Relaxed point defects in SiBLiO4 (R3)

Each is one defect in a periodic cell, named by the atoms that it adds and removes. Nearby atoms may have rearranged, and its site needn't be the most stable one. Unless it was free, the lattice is the bulk crystal's, which may come from another functional.

One Si vacancy (B12Li12O48Si11), relaxed in r2SCAN:
83
Lattice="6.3268 3.6528 -5.5898 -6.3268 3.6528 -5.5898 0 7.3056 5.5898" pbc="T T T"
O 2.132 6.081 -8.772
O -2.074 6.046 -8.561
O -0.122 9.65 -8.628
B 2.471 6.892 -7.554
B -1.47 5.15 -7.523
B -1.114 9.635 -7.549
O 1.848 6.57 -6.417
O -1.523 5.809 -6.183
Li -2.544 7.426 -6.193
Li 1.194 8.245 -6.15
O -0.549 9.275 -6.239
Li 1.156 5.009 -6.137
O 4.227 4.231 -4.865
O -4.778 5.157 -4.873
O 0.434 12.423 -4.894
Si -1.249 9.459 -4.773
Li -3.785 3.451 -4.678
O -1.865 3.629 -4.71
Si -1.312 5.144 -4.712
Li 5.113 6.008 -4.702
O 4.031 7.645 -4.728
O -2.257 10.737 -4.732
Li -1.491 12.485 -4.666
O -2.167 8.157 -4.49
O 0.306 5.023 -4.402
O 1.889 8.596 -4.417
O 2.87 7.664 -3.912
O -0.121 9.568 -3.622
O -1.976 6.005 -3.528
O 2.064 3.853 -3.361
Si 3.718 3.865 -3.374
Si -4.861 5.774 -3.354
B -2.578 7.352 -3.357
Si 1.069 12.191 -3.407
B 0.99 4.711 -3.264
O -4.048 7.195 -3.337
B 1.319 9.445 -3.328
O 1.895 10.779 -3.314
O -4.188 4.765 -2.31
O 4.139 4.967 -2.275
O -0.087 12.157 -2.27
O 0.577 5.234 -2.068
O -2.115 7.958 -2.074
Li 2.604 7.067 -1.97
O 1.523 8.743 -2.036
Si -1.275 2.159 -1.933
O -2.339 3.345 -1.92
O 4.502 7.258 -1.905
Si 5.063 8.78 -1.935
Li -1.046 9.639 -1.912
Si -3.813 10.93 -1.911
O -2.208 11.186 -1.902
Li -2.284 5.142 -1.838
O 1.781 1.401 -1.681
O -5.999 8.702 -1.712
O 4.246 11.738 -1.694
O -0.193 2.361 -0.742
O 4.347 9.589 -0.735
O -4.236 9.927 -0.725
B 1.257 2.173 -0.556
O 1.881 3.529 -0.553
Si -2.626 7.588 -0.561
B -5.096 8.71 -0.565
B 3.783 10.941 -0.58
Si 1.076 4.937 -0.521
O -4.233 7.553 -0.521
Si 1.494 9.412 -0.55
O 2.318 10.809 -0.547
O -2.036 6.116 -0.187
O 2.091 6.162 -0.192
O -0.06 9.739 -0.186
O -0.108 4.891 0.579
O 2.098 8.435 0.594
O -2.027 8.574 0.579
B -1.504 5.284 0.88
B 2.594 7.072 0.867
B -1.111 9.668 0.864
Li 1.153 5.055 2.218
O -1.565 5.855 2.215
O 2.092 6.695 2.206
Li -2.571 7.47 2.192
Li 1.356 9.267 2.187
O -0.504 9.438 2.203
